Relaxed structures from a DFT study of these cases:
- Ag on N's site in TiAlN2 (I41/amd)
- Ag on Al's site in TiAlN2 (I41/amd)
- interstitial Ag in TiAlN2 (I41/amd)
- Ag on Ti's site in TiAlN2 (I41/amd)
- Ag migration by the interstitial mechanism in TiAlN2 (I41/amd)
- Ag migration by the vacancy mechanism in TiAlN2 (I41/amd)
- a neutral N vacancy in TiAlN2 (I41/amd)

They can include metastable forms and reference structures, such as a clean host or a free molecule. Learned potentials proposed many of the starting structures, and made any amorphous part.

The perfect supercell (32 Al, 64 N and 32 Ti atoms), relaxed in r2SCAN:
128
Lattice="-8.3094 -8.3094 0 8.3094 -8.3094 0 0 8.3094 8.316" pbc="T T T"
Ti -0.004 -12.464 0.001
Ti 4.151 -12.464 0.001
Ti -4.159 -8.31 0.001
Ti -0.004 -8.31 0.001
Ti 4.151 -8.31 0.001
Ti 8.306 -8.31 0.001
Ti -0.004 -4.155 0.001
Ti 4.151 -4.155 0.001
N -2.081 -12.464 0.1
N 2.074 -12.464 0.1
N -6.236 -8.31 0.1
N -2.081 -8.31 0.1
N 2.074 -8.31 0.1
N 6.228 -8.31 0.1
N -2.081 -4.155 0.1
N 2.074 -4.155 0.1
N -2.081 -10.387 1.978
N 2.074 -10.387 1.978
N -6.236 -6.232 1.978
N -2.081 -6.232 1.978
N 2.073 -6.232 1.978
N 6.228 -6.232 1.978
N -2.081 -2.078 1.978
N 2.074 -2.078 1.978
Al 2.074 -12.464 2.079
Ti -0.004 -10.387 2.076
Ti 4.151 -10.387 2.076
Al -2.081 -8.31 2.079
Al 2.073 -8.31 2.079
Al 6.228 -8.31 2.079
Ti -4.159 -6.232 2.076
Ti -0.004 -6.232 2.076
Ti 4.151 -6.232 2.076
Ti 8.306 -6.232 2.076
Al -2.081 -4.155 2.079
Al 2.073 -4.155 2.079
Al 6.228 -4.155 2.079
Ti -0.004 -2.078 2.076
Ti 4.151 -2.078 2.076
Al 2.074 0 2.079
N -0.004 -12.464 2.178
N -4.159 -8.31 2.178
N -0.004 -8.31 2.178
N 4.151 -8.31 2.178
N -4.159 -4.155 2.178
N -0.004 -4.155 2.179
N 4.151 -4.155 2.178
N -0.004 0 2.178
N -2.081 -8.31 4.057
N 2.073 -8.31 4.057
N -6.236 -4.155 4.057
N -2.081 -4.155 4.057
N 2.073 -4.155 4.057
N 6.228 -4.155 4.057
N -2.081 0 4.057
N 2.073 0 4.057
Ti 2.073 -10.387 4.159
Al -0.004 -8.31 4.157
Al 4.151 -8.31 4.157
Ti -2.081 -6.232 4.159
Ti 2.073 -6.232 4.159
Ti 6.228 -6.232 4.159
Al -4.159 -4.155 4.157
Al -0.004 -4.155 4.157
Al 4.151 -4.155 4.157
Al 8.305 -4.155 4.157
Ti -2.081 -2.078 4.159
Ti 2.073 -2.078 4.159
Ti 6.228 -2.078 4.159
Al -0.004 0 4.157
Al 4.151 0 4.157
Ti 2.073 2.077 4.159
N -0.004 -10.387 4.258
N -4.159 -6.232 4.258
N -0.004 -6.232 4.258
N 4.151 -6.232 4.258
N -4.159 -2.078 4.258
N -0.004 -2.078 4.258
N 4.151 -2.078 4.258
N -0.004 2.077 4.258
N -0.004 -8.31 6.136
N -4.159 -4.155 6.136
N -0.004 -4.155 6.136
N 4.151 -4.155 6.136
N -4.158 0 6.136
N -0.004 0 6.136
N 4.151 0 6.136
N -0.004 4.154 6.136
Ti 2.074 -8.31 6.234
Al -0.004 -6.232 6.237
Al 4.151 -6.232 6.237
Ti -2.081 -4.155 6.234
Ti 2.074 -4.155 6.234
Ti 6.228 -4.155 6.234
Al -4.158 -2.078 6.237
Al -0.004 -2.078 6.237
Al 4.151 -2.078 6.237
Al 8.306 -2.078 6.237
Ti -2.081 0 6.234
Ti 2.073 0 6.234
Ti 6.228 0 6.234
Al -0.004 2.077 6.237
Al 4.151 2.077 6.237
Ti 2.073 4.154 6.234
N -2.081 -6.232 6.336
N 2.074 -6.232 6.336
N -6.236 -2.078 6.336
N -2.081 -2.078 6.336
N 2.074 -2.078 6.337
N 6.228 -2.078 6.336
N -2.081 2.077 6.336
N 2.073 2.077 6.336
N -0.004 -6.232 8.215
N -4.159 -2.078 8.215
N -0.004 -2.078 8.215
N 4.151 -2.078 8.215
N -4.158 2.077 8.215
N -0.004 2.077 8.215
N 4.151 2.077 8.215
N -0.004 6.232 8.215
Al 2.074 -6.232 8.315
Al -2.081 -2.078 8.315
Al 2.074 -2.078 8.315
Al 6.229 -2.078 8.315
Al -2.081 2.077 8.315
Al 2.074 2.077 8.315
Al 6.229 2.077 8.315
Al 2.074 6.232 8.315
